Relaxed point defects in Ge2TeSe (Pmc21)

Each is one defect in a periodic cell, named by the atoms that it adds and removes. Nearby atoms may have rearranged, and its site needn't be the most stable one. Unless it was free, the lattice is the bulk crystal's, which may come from another functional.

One Te vacancy (Ge24Se12Te11, charge +2), loosely relaxed in r2SCAN+rVV10:
47
Lattice="-3.9687 9.2486 0 -11.9061 0 0 0 -4.6243 11.3572" pbc="T T T"
Ge -0.03 0.041 0.048
Ge -7.915 9.201 0.046
Ge -7.963 0.111 0.1
Ge -3.997 4.51 0.105
Ge -8.032 4.594 0.076
Te -7.824 -0.901 2.73
Te -3.826 -0.835 2.746
Te -7.822 3.688 2.738
Te -11.777 3.784 2.682
Ge -9.828 6.383 2.733
Te -11.801 -0.881 2.803
Ge -9.854 1.746 2.786
Ge -5.89 1.681 2.829
Te -3.879 3.679 2.777
Ge -13.821 6.353 2.767
Ge -5.895 6.381 2.797
Ge -1.891 1.733 2.915
Se -9.836 6.351 5.246
Se -9.909 1.659 5.303
Se -13.855 6.294 5.289
Se -5.89 6.299 5.331
Se -1.83 1.638 5.428
Se -5.896 1.662 5.352
Ge -11.827 -0.091 5.571
Ge -3.956 4.61 5.624
Ge -7.918 4.668 5.644
Ge -7.927 0.035 5.701
Ge -11.851 4.729 5.733
Ge -3.907 0.029 5.78
Te -8.143 0.907 8.418
Te -4.023 5.272 8.407
Te -8.128 5.426 8.384
Te -12.051 5.716 8.361
Ge -10.1 -1.641 8.452
Ge -5.947 -1.598 8.469
Te -3.879 0.89 8.473
Ge -5.934 2.816 8.498
Ge -9.946 3.047 8.541
Ge -13.902 3.155 8.54
Ge -2.075 -2.017 8.606
Se -10.049 -1.742 10.995
Se -6.051 -1.638 10.993
Se -5.991 2.931 11.034
Se -10.044 3.002 10.988
Se -13.911 3.093 11.026
Se -2.166 -1.944 11.088
Ge -12.017 -0.182 11.353

One Te vacancy (Ge24Se12Te11, charge -2), loosely relaxed in r2SCAN+rVV10:
47
Lattice="-3.9687 9.2486 0 -11.9061 0 0 0 -4.6243 11.3572" pbc="T T T"
Ge -0.131 0.089 0.101
Ge -11.938 4.655 0.068
Ge -3.972 4.746 0.134
Ge -8.034 0.103 0.189
Te -3.864 -1.037 2.724
Te -11.779 3.613 2.735
Te -11.815 -0.983 2.814
Te -7.836 -1.046 2.789
Ge -1.863 1.549 2.782
Ge -9.845 1.606 2.784
Ge -5.883 1.626 2.771
Te -7.819 3.603 2.754
Te -3.821 3.558 2.773
Ge -9.853 6.226 2.77
Ge -5.88 6.241 2.808
Ge -13.865 6.272 2.783
Se -9.863 1.468 5.311
Se -5.861 1.495 5.298
Se -1.804 1.457 5.347
Se -5.884 6.117 5.345
Se -13.848 6.152 5.312
Se -9.816 6.198 5.299
Ge -11.765 -0.246 5.844
Ge -7.862 -0.113 5.821
Ge -3.833 -0.101 5.798
Ge -7.91 4.533 5.832
Ge -3.865 4.501 5.818
Ge -11.817 4.628 5.88
Ge -10.122 -1.456 8.334
Ge -1.947 -1.707 8.366
Te -8.154 0.969 8.443
Ge -5.944 2.916 8.432
Ge -10.85 2.951 8.378
Te -11.934 5.698 8.448
Ge -5.866 -1.4 8.492
Te -3.908 0.982 8.459
Ge -13.524 3.204 8.481
Te -4.037 5.554 8.453
Te -7.997 5.726 8.502
Se -2.031 -1.555 10.94
Se -10.005 -1.534 10.898
Se -10.157 3.051 10.851
Se -6.001 -1.417 11.003
Se -6.078 3.072 10.963
Se -13.96 3.188 10.951
Ge -4.131 -4.545 11.285
Ge -8.062 0.167 11.301

One Te vacancy (Ge24Se12Te11, charge +1, atomic moments summing to 0.5 μB), relaxed in r2SCAN+rVV10:
47
Lattice="-3.9687 9.2486 0 -11.9061 0 0 0 -4.6243 11.3572" pbc="T T T"
Ge -0.094 0.057 0.023
Ge -12.012 4.519 0.026
Ge -8.073 4.638 0.06
Ge -3.988 4.618 0.074
Ge -8.006 0.121 0.166
Te -3.808 -0.879 2.731
Te -11.755 3.762 2.701
Ge -9.806 6.363 2.736
Te -11.775 -0.921 2.815
Te -7.793 -0.918 2.763
Ge -9.822 1.738 2.77
Ge -5.866 1.678 2.833
Te -7.792 3.678 2.754
Te -3.837 3.667 2.761
Ge -13.793 6.345 2.793
Ge -5.867 6.352 2.782
Ge -1.87 1.719 2.859
Se -9.894 1.62 5.29
Se -5.858 6.236 5.318
Se -13.822 6.267 5.32
Se -9.803 6.33 5.259
Se -5.871 1.622 5.361
Se -1.821 1.599 5.393
Ge -11.822 -0.116 5.591
Ge -3.91 4.564 5.641
Ge -7.925 0 5.747
Ge -7.907 4.644 5.73
Ge -3.885 -0.01 5.772
Ge -11.803 4.716 5.768
Te -8.331 0.861 8.427
Te -4.07 5.238 8.431
Te -8.045 5.629 8.425
Te -11.978 5.697 8.397
Ge -1.962 -1.922 8.467
Ge -10.073 -1.694 8.46
Ge -5.903 -1.503 8.467
Te -3.889 0.907 8.469
Ge -10.51 2.806 8.514
Ge -5.988 2.826 8.474
Ge -13.588 3.06 8.557
Se -2.13 -1.781 11.026
Se -10.071 -1.72 11.005
Se -6.048 -1.541 10.989
Se -10.124 3.03 10.962
Se -6.08 2.977 11.013
Se -13.925 3.12 11.038
Ge -4.041 -4.598 11.347

One Te vacancy (Ge24Se12Te11, charge -1, atomic moments summing to 0.5 μB), relaxed in r2SCAN+rVV10:
47
Lattice="-3.9687 9.2486 0 -11.9061 0 0 0 -4.6243 11.3572" pbc="T T T"
Ge -0.137 0.083 0.071
Ge -11.977 4.644 0.132
Ge -3.984 4.735 0.12
Ge -8.046 0.124 0.201
Te -3.844 -1.018 2.727
Te -11.801 -1.005 2.797
Te -7.811 -1.027 2.772
Ge -9.83 1.619 2.761
Ge -5.874 1.623 2.8
Ge -1.874 1.584 2.795
Te -11.769 3.623 2.75
Te -7.813 3.602 2.762
Te -3.814 3.571 2.772
Ge -9.83 6.248 2.75
Ge -5.878 6.246 2.792
Ge -13.838 6.268 2.786
Se -9.883 1.469 5.285
Se -5.862 1.517 5.325
Se -5.871 6.13 5.327
Se -13.835 6.186 5.319
Se -9.799 6.226 5.278
Se -1.798 1.458 5.352
Ge -11.791 -0.25 5.74
Ge -7.879 -0.095 5.809
Ge -3.85 -0.094 5.802
Ge -3.865 4.511 5.784
Ge -7.91 4.55 5.806
Ge -11.788 4.656 5.862
Ge -1.956 -1.746 8.383
Ge -10.067 -1.553 8.395
Te -8.246 0.946 8.437
Ge -5.975 2.895 8.444
Ge -10.75 2.992 8.378
Te -11.936 5.739 8.427
Ge -5.862 -1.407 8.483
Te -3.904 0.98 8.465
Ge -13.497 3.146 8.485
Te -4.066 5.478 8.454
Te -8 5.73 8.488
Se -10.043 -1.569 10.95
Se -10.149 3.103 10.857
Se -2.062 -1.577 10.967
Se -6.029 -1.427 10.997
Se -6.098 3.058 10.973
Se -13.95 3.182 10.955
Ge -4.109 -4.522 11.311
Ge -8.086 0.141 11.338

One Ge vacancy (Ge23Se12Te12, charge -2), loosely relaxed in r2SCAN+rVV10:
47
Lattice="-3.9687 9.2486 0 -11.9061 0 0 0 -4.6243 11.3572" pbc="T T T"
Ge -8.02 0.035 0.105
Ge -4.108 0.073 0.068
Ge -4.119 4.685 0.144
Ge -0.082 0.041 0.221
Ge -8.092 4.644 0.236
Ge -12.028 4.654 0.214
Te -3.81 -0.987 2.744
Ge -1.778 1.707 2.746
Ge -13.772 6.21 2.749
Ge -5.851 6.227 2.697
Ge -9.834 6.328 2.724
Te -11.752 -1.03 2.813
Te -7.82 -0.924 2.764
Ge -5.909 1.729 2.787
Te -11.648 3.6 2.76
Te -7.854 3.637 2.815
Te -3.784 3.672 2.761
Se -9.856 6.189 5.25
Se -5.876 6.194 5.236
Se -9.847 1.65 5.263
Se -5.891 1.64 5.306
Se -1.881 1.621 5.269
Se -13.808 6.212 5.274
Ge -11.865 4.547 5.628
Ge -7.912 4.533 5.607
Ge -3.92 0.02 5.739
Ge -11.746 0.057 5.75
Ge -7.998 0.065 5.796
Ge -3.923 4.61 5.754
Ge -9.961 2.851 8.346
Te -12.022 5.576 8.406
Te -8.051 5.576 8.417
Te -4.084 5.612 8.439
Ge -9.944 -1.688 8.526
Ge -6.001 -1.711 8.476
Ge -2.04 -1.683 8.453
Te -12.031 0.942 8.471
Te -8.017 0.956 8.516
Te -4.076 0.979 8.452
Ge -13.913 2.946 8.468
Ge -5.989 2.956 8.475
Se -6.108 -1.585 11.036
Se -2.142 -1.56 11.005
Se -14.021 3.032 11.008
Se -10.05 3.043 10.963
Se -6.082 3.082 11.013
Se -10.076 -1.637 11.072

One interstitial Se atom (Ge24Se13Te12, charge -2), relaxed in r2SCAN+rVV10:
49
Lattice="-3.9687 9.2486 0 -11.9061 0 0 0 -4.6243 11.3572" pbc="T T T"
Ge -11.962 5.038 0.022
Ge -4.274 5.073 0.002
Ge -7.852 0.15 0.093
Ge -3.527 0.479 0.085
Ge -4.256 7.977 0.138
Ge -8.207 4.615 0.203
Se -1.016 1.069 0.304
Te -3.747 3.586 2.739
Te -7.719 -0.998 2.794
Ge -9.862 1.558 2.786
Ge -5.79 1.589 2.848
Te -7.793 3.508 2.849
Te -11.664 3.664 2.827
Ge -5.87 6.146 2.798
Ge -13.724 6.182 2.787
Ge -9.711 6.333 2.766
Te -3.683 -0.936 2.879
Ge -1.727 1.637 2.852
Te -15.724 8.064 2.892
Se -9.86 1.47 5.307
Se -5.848 6.031 5.296
Se -13.732 6.105 5.305
Se -9.778 6.154 5.316
Se -5.851 1.53 5.374
Se -1.891 1.594 5.586
Ge -11.761 4.483 5.726
Ge -7.886 -0.106 5.797
Ge -3.828 -0.076 5.804
Ge -3.839 4.473 5.79
Ge -7.868 4.504 5.886
Ge -11.927 -0.067 5.972
Ge -1.936 -1.537 8.336
Te -8.159 0.857 8.449
Te -3.959 -3.432 8.538
Ge -9.971 -1.737 8.512
Ge -5.989 -1.562 8.508
Te -11.941 1.083 8.542
Ge -6.188 2.926 8.486
Te -11.967 5.627 8.485
Te -4.137 5.554 8.472
Te -4.137 1.12 8.595
Ge -9.916 3.007 8.555
Ge -13.876 3.055 8.579
Se -2.182 -0.946 10.868
Se -6.772 2.774 10.931
Se -10.118 -1.593 11.008
Se -6.088 -1.422 11.021
Se -9.931 3.228 11.026
Se -13.549 3.039 11.081

One interstitial Se atom (Ge24Se13Te12, charge -1, atomic moments summing to 0.7 μB), loosely relaxed in r2SCAN+rVV10:
49
Lattice="-3.9687 9.2486 0 -11.9061 0 0 0 -4.6243 11.3572" pbc="T T T"
Ge -4.239 5.022 0.022
Ge -7.893 0.123 0.124
Ge -3.529 0.412 0.087
Ge -11.948 4.955 0.056
Ge -8.181 4.646 0.187
Se -0.995 1.09 0.287
Ge -4.218 8.063 0.26
Te -3.756 3.598 2.729
Te -7.733 -1.001 2.793
Ge -9.859 1.588 2.789
Ge -5.798 1.602 2.837
Te -7.796 3.534 2.836
Te -11.67 3.686 2.825
Ge -5.888 6.147 2.823
Ge -13.722 6.179 2.813
Ge -9.716 6.337 2.772
Te -11.769 -1.194 2.938
Te -3.688 -0.931 2.861
Ge -1.735 1.66 2.872
Se -9.864 1.51 5.308
Se -5.868 6.047 5.311
Se -13.74 6.127 5.32
Se -9.781 6.181 5.316
Se -5.849 1.547 5.362
Se -1.902 1.645 5.581
Ge -11.766 4.516 5.743
Ge -7.892 -0.073 5.782
Ge -3.831 -0.058 5.785
Ge -7.889 4.504 5.845
Ge -3.848 4.488 5.772
Ge -11.931 -0.008 5.979
Ge -1.949 -1.58 8.314
Te -8.132 0.891 8.446
Te -4.108 5.544 8.448
Ge -9.968 -1.721 8.499
Ge -5.992 -1.592 8.504
Te -11.945 1.074 8.55
Ge -6.122 2.929 8.453
Ge -13.92 3.008 8.523
Te -11.97 5.63 8.494
Te -7.941 5.76 8.531
Te -4.127 1.074 8.566
Ge -9.934 3.018 8.566
Se -2.188 -1.015 10.844
Se -6.621 2.742 10.932
Se -10.097 -1.576 11.006
Se -6.074 -1.426 11.031
Se -9.967 3.189 11.044
Se -13.646 2.984 11.055

One interstitial Te atom (Ge24Se12Te13, charge -2), relaxed in r2SCAN+rVV10:
49
Lattice="-3.9687 9.2486 0 -11.9061 0 0 0 -4.6243 11.3572" pbc="T T T"
Ge -3.586 0.555 0.033
Ge -4.3 5.027 0.048
Ge -7.918 0.18 0.083
Ge -4.224 7.824 0.148
Ge -8.154 4.666 0.221
Te -0.869 1.143 0.251
Te -3.751 3.544 2.731
Te -7.736 -1.014 2.804
Ge -9.869 1.555 2.793
Ge -5.891 6.139 2.796
Ge -13.722 6.159 2.794
Ge -9.714 6.33 2.79
Te -3.681 -0.946 2.895
Ge -5.798 1.552 2.855
Ge -1.743 1.65 2.924
Te -7.792 3.487 2.866
Te -11.665 3.668 2.866
Te -15.737 8.028 2.906
Se -9.86 1.442 5.312
Se -5.852 5.988 5.289
Se -13.724 6.055 5.304
Se -9.775 6.125 5.338
Se -5.86 1.502 5.382
Se -1.904 1.589 5.63
Ge -11.743 4.431 5.716
Ge -7.884 -0.134 5.811
Ge -3.833 -0.101 5.827
Ge -3.834 4.427 5.75
Ge -7.864 4.455 5.861
Ge -11.93 -0.082 5.983
Ge -1.927 -1.509 8.298
Te -8.15 0.882 8.45
Te -4.127 5.552 8.427
Te -3.943 -3.401 8.54
Ge -9.955 -1.712 8.507
Ge -6.013 -1.572 8.521
Te -11.934 1.103 8.541
Ge -9.916 3.031 8.542
Ge -6.187 2.956 8.463
Te -11.989 5.618 8.505
Te -4.162 1.123 8.628
Ge -13.909 3.053 8.554
Se -2.137 -0.885 10.835
Se -6.805 2.854 10.899
Se -10.072 -1.502 11
Se -6.136 -1.454 11.03
Se -9.969 3.282 11.018
Se -13.554 3.004 11.065
Ge -11.923 0.501 11.35

One interstitial Te atom (Ge24Se12Te13, charge -1, atomic moments summing to 0.6 μB), loosely relaxed in r2SCAN+rVV10:
49
Lattice="-3.9687 9.2486 0 -11.9061 0 0 0 -4.6243 11.3572" pbc="T T T"
Ge -3.603 0.468 0.031
Ge -11.889 5.06 0.036
Ge -7.931 0.151 0.107
Ge -4.26 5.021 0.097
Te -0.871 1.138 0.21
Ge -8.149 4.69 0.211
Ge -4.198 7.844 0.187
Te -3.773 3.558 2.725
Te -7.747 -1.019 2.797
Ge -9.882 1.563 2.786
Ge -5.903 6.137 2.826
Ge -13.724 6.164 2.837
Ge -9.724 6.323 2.791
Te -3.701 -0.959 2.875
Ge -5.817 1.565 2.856
Ge -1.775 1.673 2.921
Te -7.81 3.492 2.854
Te -11.697 3.669 2.851
Te -15.751 8.029 2.895
Se -9.87 1.48 5.31
Se -5.859 6.004 5.319
Se -13.743 6.091 5.341
Se -9.782 6.13 5.334
Se -5.87 1.518 5.384
Se -1.934 1.629 5.58
Ge -3.839 4.431 5.746
Ge -11.766 4.468 5.743
Ge -7.9 -0.116 5.79
Ge -3.86 -0.085 5.826
Ge -7.875 4.452 5.837
Ge -11.938 -0.021 5.968
Ge -1.932 -1.528 8.296
Te -8.138 0.893 8.429
Te -4.088 5.548 8.415
Te -3.964 -3.434 8.531
Ge -9.933 -1.699 8.516
Ge -5.984 -1.553 8.511
Te -11.941 1.095 8.52
Ge -13.919 3.039 8.543
Ge -9.921 3.036 8.544
Ge -6.154 2.965 8.463
Te -11.943 5.638 8.498
Te -4.135 1.125 8.613
Se -2.147 -0.927 10.835
Se -6.724 2.793 10.913
Se -10.037 -1.523 11.006
Se -6.085 -1.406 11.035
Se -9.981 3.249 11.024
Se -13.556 2.929 11.064

One interstitial Ge atom (Ge25Se12Te12, charge +2), loosely relaxed in r2SCAN+rVV10:
49
Lattice="-3.9687 9.2486 0 -11.9061 0 0 0 -4.6243 11.3572" pbc="T T T"
Ge -8.064 4.304 0.026
Ge -3.838 0.067 0.08
Ge -8.281 0.206 0.089
Ge -12.082 4.352 0.056
Ge -4.123 4.563 0.097
Ge -4.109 9.2 0.101
Ge -10.038 5.83 0.683
Te -7.794 3.693 2.745
Te -11.726 -0.955 2.812
Te -7.808 -0.805 2.83
Te -3.727 -0.833 2.797
Ge -9.808 1.683 2.823
Ge -5.822 1.712 2.849
Ge -1.821 1.738 2.849
Te -11.723 3.648 2.821
Te -3.769 3.704 2.784
Ge -13.751 6.321 2.829
Ge -5.829 6.306 2.8
Ge -9.758 6.734 3.024
Se -5.838 6.216 5.327
Se -9.792 1.603 5.351
Se -5.827 1.685 5.373
Se -1.827 1.655 5.368
Se -13.771 6.219 5.358
Se -9.779 6.243 5.409
Ge -11.862 4.566 5.745
Ge -7.817 4.57 5.707
Ge -3.901 4.56 5.737
Ge -11.82 -0.035 5.772
Ge -7.819 -0.01 5.79
Ge -3.872 0.048 5.788
Ge -9.996 2.764 8.34
Ge -10.067 -1.87 8.416
Ge -2.099 -1.843 8.448
Te -8.111 5.42 8.4
Ge -6.014 -1.803 8.467
Te -12.039 0.815 8.544
Te -8.083 0.815 8.534
Te -4.079 0.862 8.488
Ge -13.94 2.84 8.524
Ge -6.031 2.796 8.505
Te -4.161 5.41 8.457
Te -12.059 5.474 8.483
Se -10.082 3.366 10.908
Se -10.119 -1.896 10.991
Se -5.973 -1.809 10.999
Se -2.307 -1.794 10.997
Se -6.073 2.872 11.049
Se -14.023 2.987 11.073

One interstitial Ge atom (Ge25Se12Te12, charge +1, atomic moments summing to 0.6 μB), loosely relaxed in r2SCAN+rVV10:
49
Lattice="-3.9687 9.2486 0 -11.9061 0 0 0 -4.6243 11.3572" pbc="T T T"
Ge -8.294 0.208 0.03
Ge -3.835 0.153 0.043
Ge -7.95 4.321 0.013
Ge -0.137 -0.04 0.101
Ge -4.113 4.346 0.075
Ge -12.033 4.492 0.148
Ge -9.929 5.834 0.673
Te -7.8 3.699 2.735
Te -11.744 -0.94 2.803
Te -7.819 -0.76 2.796
Te -3.725 -0.795 2.794
Ge -9.818 1.686 2.816
Te -11.715 3.674 2.826
Te -3.771 3.695 2.786
Ge -13.764 6.34 2.796
Ge -5.853 6.317 2.793
Ge -5.84 1.71 2.856
Ge -1.806 1.751 2.854
Ge -9.766 6.773 2.996
Se -13.787 6.245 5.331
Se -5.86 6.231 5.321
Se -9.816 1.618 5.35
Se -5.844 1.683 5.384
Se -1.848 1.666 5.377
Se -9.81 6.27 5.394
Ge -11.882 4.593 5.719
Ge -7.848 4.581 5.672
Ge -11.842 -0.01 5.81
Ge -7.849 0.003 5.79
Ge -3.891 0.043 5.791
Ge -3.917 4.591 5.758
Ge -10.002 2.808 8.371
Te -8.097 5.367 8.366
Te -12.089 5.458 8.45
Ge -6.012 -1.872 8.525
Ge -2.102 -1.866 8.494
Ge -10.055 -1.826 8.466
Te -8.087 0.845 8.515
Te -4.085 0.823 8.497
Ge -13.967 2.819 8.52
Ge -6.007 2.792 8.517
Te -4.13 5.421 8.454
Te -12.039 0.827 8.553
Se -10.107 3.367 10.911
Se -5.949 -2.058 11.039
Se -2.279 -1.963 11.007
Se -10.083 -1.856 11.02
Se -6.052 2.905 11.047
Se -14.039 2.973 11.059

Se in place of one Ge atom (Ge23Se13Te12, charge +2), loosely relaxed in r2SCAN+rVV10:
48
Lattice="-3.9687 9.2486 0 -11.9061 0 0 0 -4.6243 11.3572" pbc="T T T"
Ge -8.079 0.036 0.044
Ge -4.086 0.012 0.04
Ge -4.059 4.656 0.072
Ge -4.102 9.212 0.066
Te -7.836 -0.957 2.743
Te -3.804 -0.929 2.731
Te -11.807 3.772 2.721
Te -7.664 3.828 2.714
Te -15.748 8.058 2.715
Ge -1.863 1.635 2.764
Ge -5.852 1.687 2.753
Te -3.787 3.61 2.755
Ge -9.831 6.35 2.788
Ge -13.726 6.212 2.854
Ge -5.954 6.304 2.914
Se -9.86 1.89 2.978
Se -5.837 1.58 5.271
Se -1.839 1.591 5.291
Se -9.812 6.308 5.312
Se -9.714 1.565 5.383
Se -13.767 6.193 5.35
Se -5.839 6.274 5.37
Ge -7.743 -0.132 5.663
Ge -11.859 -0.076 5.8
Ge -3.873 -0.028 5.759
Ge -11.789 4.622 5.825
Ge -3.897 4.582 5.805
Ge -7.882 4.674 5.82
Ge -6.022 -1.677 8.445
Te -4.122 0.941 8.432
Te -12.048 0.966 8.438
Te -8.134 0.954 8.354
Ge -13.995 2.927 8.447
Ge -6.047 2.918 8.41
Ge -10.013 -1.711 8.46
Ge -2.05 -1.695 8.478
Ge -10.025 2.975 8.488
Te -12.037 5.579 8.463
Te -8.074 5.601 8.458
Te -4.116 5.56 8.476
Se -10.031 -1.625 11.017
Se -6.083 -1.593 10.978
Se -2.094 -1.615 10.998
Se -14.021 2.966 10.982
Se -10.075 3.009 11.013
Se -6.12 2.966 10.964
Ge -11.993 0.029 11.337
Ge -8.036 0.06 11.336

Se in place of one Ge atom (Ge23Se13Te12, charge +1, atomic moments summing to 0.6 μB), relaxed in r2SCAN+rVV10:
48
Lattice="-3.9687 9.2486 0 -11.9061 0 0 0 -4.6243 11.3572" pbc="T T T"
Ge -12.032 4.698 0.009
Ge -8.075 4.673 0.036
Ge -8.077 0.022 0.106
Ge -4.098 0.032 0.071
Ge -0.144 0.026 0.059
Ge -4.103 4.682 0.085
Te -11.738 -0.979 2.747
Te -3.796 -0.908 2.741
Ge -5.839 1.623 2.743
Te -7.754 3.641 2.742
Te -11.871 3.913 2.716
Te -7.782 -1.06 2.762
Ge -1.865 1.704 2.754
Te -3.86 3.639 2.763
Ge -13.773 6.182 2.826
Ge -9.79 6.277 2.752
Ge -5.864 6.388 2.837
Se -9.734 1.706 2.95
Se -9.675 1.477 5.34
Se -5.833 1.531 5.269
Se -1.849 1.627 5.283
Se -13.788 6.214 5.344
Se -9.794 6.247 5.29
Se -5.831 6.296 5.33
Ge -7.712 -0.212 5.714
Ge -11.883 -0.074 5.745
Ge -3.846 -0.028 5.75
Ge -11.82 4.613 5.78
Ge -3.911 4.607 5.784
Ge -7.839 4.661 5.819
Ge -6.028 -1.683 8.445
Te -8.116 0.947 8.401
Te -4.114 0.945 8.439
Te -12.034 0.967 8.415
Ge -6.037 2.915 8.426
Ge -10.007 -1.713 8.484
Ge -2.048 -1.679 8.469
Ge -13.976 2.927 8.459
Ge -10.009 2.965 8.472
Te -12.035 5.573 8.465
Te -8.067 5.611 8.454
Te -4.12 5.573 8.464
Se -10.078 -1.607 11.043
Se -6.102 -1.583 10.983
Se -2.126 -1.574 11.001
Se -14.049 3.001 11.005
Se -10.074 3.01 11.007
Se -6.114 3.004 10.982

Te in place of one Ge atom (Ge23Se12Te13, charge +2), relaxed in r2SCAN+rVV10:
48
Lattice="-3.9687 9.2486 0 -11.9061 0 0 0 -4.6243 11.3572" pbc="T T T"
Ge -8.066 0.037 0.033
Ge -0.15 0.002 0.022
Ge -12.031 4.688 0.004
Ge -4.089 0.024 0.067
Ge -4.07 4.677 0.075
Te -7.802 -0.993 2.745
Te -3.821 -0.97 2.745
Te -11.851 3.75 2.732
Te -7.625 3.848 2.7
Te -15.74 8.135 2.713
Ge -1.907 1.618 2.765
Te -9.85 1.698 2.793
Ge -5.825 1.679 2.754
Te -3.792 3.614 2.763
Ge -9.821 6.281 2.812
Ge -13.747 6.243 2.851
Ge -5.931 6.302 2.914
Se -5.844 1.586 5.27
Se -1.863 1.568 5.29
Se -9.82 6.252 5.323
Se -9.733 1.539 5.396
Se -13.778 6.201 5.354
Se -5.843 6.266 5.377
Ge -7.75 -0.124 5.707
Ge -11.882 -0.093 5.821
Ge -3.894 -0.031 5.773
Ge -11.815 4.6 5.839
Ge -7.869 4.645 5.832
Ge -3.898 4.58 5.791
Ge -6.008 -1.666 8.441
Te -12.033 0.976 8.448
Te -8.105 0.963 8.373
Te -4.101 0.959 8.442
Ge -13.974 2.941 8.44
Ge -6.027 2.931 8.424
Ge -10.005 -1.713 8.464
Ge -2.045 -1.682 8.476
Ge -10.004 2.98 8.478
Te -12.022 5.594 8.471
Te -8.065 5.608 8.463
Te -4.112 5.57 8.467
Se -10.041 -1.576 11.015
Se -6.082 -1.571 10.972
Se -2.108 -1.593 10.999
Se -14.025 3.003 10.977
Se -10.068 3.019 11.009
Se -6.113 2.985 10.975
Ge -8.03 0.092 11.324

Te in place of one Ge atom (Ge23Se12Te13, charge +1, atomic moments summing to 0.6 μB), relaxed in r2SCAN+rVV10:
48
Lattice="-3.9687 9.2486 0 -11.9061 0 0 0 -4.6243 11.3572" pbc="T T T"
Ge -0.163 0.01 0.042
Ge -12.039 4.713 0.044
Ge -8.044 4.718 0.003
Ge -8.058 -0.002 0.105
Ge -4.102 0.014 0.087
Ge -4.082 4.695 0.083
Te -11.763 -1.001 2.732
Te -9.79 1.569 2.726
Ge -5.826 1.678 2.739
Te -7.663 3.797 2.715
Te -7.769 -1.086 2.764
Te -3.818 -0.955 2.753
Ge -1.878 1.696 2.754
Te -3.831 3.653 2.769
Te -11.884 3.91 2.76
Ge -13.771 6.181 2.824
Ge -9.801 6.23 2.783
Ge -5.907 6.315 2.884
Se -9.731 1.497 5.328
Se -5.845 1.564 5.263
Se -1.869 1.617 5.282
Se -13.803 6.233 5.349
Se -9.808 6.227 5.313
Se -5.851 6.274 5.361
Ge -7.748 -0.162 5.719
Ge -11.896 -0.072 5.766
Ge -3.873 -0.017 5.75
Ge -11.841 4.616 5.805
Ge -7.859 4.632 5.832
Ge -3.907 4.602 5.784
Ge -6.009 -1.678 8.441
Te -12.023 0.963 8.425
Te -8.092 0.951 8.387
Te -4.094 0.959 8.438
Ge -6.019 2.922 8.431
Ge -9.994 -1.716 8.483
Ge -2.039 -1.677 8.482
Ge -13.952 2.936 8.452
Ge -9.995 2.957 8.465
Te -12.02 5.583 8.485
Te -8.059 5.606 8.468
Te -4.11 5.574 8.467
Se -10.063 -1.564 11.04
Se -6.083 -1.559 10.977
Se -2.12 -1.571 11.012
Se -14.044 3.012 10.996
Se -10.055 2.985 11.006
Se -6.119 2.987 10.986

Ge in place of one Se atom (Ge25Se11Te12, charge -2), loosely relaxed in r2SCAN+rVV10:
48
Lattice="-3.9687 9.2486 0 -11.9061 0 0 0 -4.6243 11.3572" pbc="T T T"
Ge -4.127 0.056 0.051
Ge -12.058 4.672 0.094
Ge -8.095 4.746 0.056
Ge -4.104 4.671 0.101
Ge -8.066 0.06 0.196
Ge -0.092 0.073 0.189
Te -11.743 3.628 2.707
Te -3.798 3.648 2.742
Te -7.748 3.659 2.715
Ge -9.818 6.285 2.724
Te -7.772 -0.987 2.815
Te -3.808 -1 2.779
Te -11.728 -0.941 2.796
Ge -5.832 1.672 2.772
Ge -1.864 1.653 2.765
Ge -13.794 6.277 2.79
Ge -5.81 6.282 2.847
Ge -9.777 1.676 2.925
Se -5.818 1.627 5.284
Se -1.884 1.623 5.283
Se -9.852 6.072 5.266
Se -13.792 6.18 5.279
Se -5.836 6.161 5.318
Ge -9.771 1.889 5.424
Ge -8.119 4.229 5.612
Ge -3.873 0.003 5.747
Ge -11.82 4.484 5.696
Ge -3.918 4.599 5.74
Ge -7.93 0.106 5.757
Ge -11.699 0.153 5.786
Ge -9.946 -1.682 8.41
Ge -5.978 -1.743 8.424
Ge -2.06 -1.738 8.407
Ge -9.987 2.844 8.43
Te -8.086 5.477 8.408
Te -12.016 5.57 8.423
Te -4.067 5.592 8.445
Te -12.076 0.931 8.486
Te -8.014 0.946 8.484
Te -4.073 0.984 8.461
Ge -13.93 2.964 8.488
Ge -5.977 2.964 8.493
Se -6.101 -1.557 10.987
Se -2.152 -1.596 10.977
Se -10.053 -1.533 10.961
Se -10.086 3.024 11.048
Se -14.023 3.061 11.033
Se -6.09 3.067 11.033

Ge in place of one Se atom (Ge25Se11Te12, charge -1, atomic moments summing to 0.6 μB), relaxed in r2SCAN+rVV10:
48
Lattice="-3.9687 9.2486 0 -11.9061 0 0 0 -4.6243 11.3572" pbc="T T T"
Ge -4.097 0.01 0.067
Ge -12.035 4.638 0.057
Ge -4.09 4.63 0.074
Ge -8.074 4.676 0.061
Ge -8.041 0.011 0.16
Ge -0.076 0.012 0.172
Te -11.747 3.685 2.709
Te -7.766 3.678 2.722
Te -3.802 3.675 2.744
Ge -9.833 6.325 2.728
Te -11.766 -0.968 2.815
Te -3.811 -0.968 2.769
Te -7.788 -0.949 2.797
Ge -5.842 1.698 2.78
Ge -1.856 1.696 2.785
Ge -13.795 6.3 2.799
Ge -5.837 6.294 2.825
Ge -9.79 1.759 2.951
Se -5.851 1.667 5.299
Se -1.913 1.669 5.306
Se -13.814 6.219 5.301
Se -9.866 6.18 5.272
Se -5.881 6.185 5.318
Ge -9.838 1.889 5.444
Ge -3.903 0.038 5.742
Ge -8.037 4.439 5.655
Ge -11.832 4.548 5.688
Ge -3.928 4.608 5.736
Ge -11.769 0.18 5.786
Ge -7.956 0.194 5.758
Ge -5.978 -1.769 8.435
Ge -2.047 -1.776 8.416
Ge -9.944 -1.727 8.424
Ge -9.956 2.802 8.401
Te -11.999 5.515 8.407
Te -8.064 5.463 8.407
Te -4.061 5.546 8.444
Te -12.038 0.91 8.477
Te -7.991 0.901 8.469
Te -4.051 0.937 8.452
Ge -13.92 2.929 8.496
Ge -5.962 2.921 8.492
Se -10.045 -1.595 10.969
Se -6.088 -1.622 10.991
Se -2.137 -1.638 10.98
Se -14.009 3 11.032
Se -10.065 2.998 11.016
Se -6.073 3.014 11.027
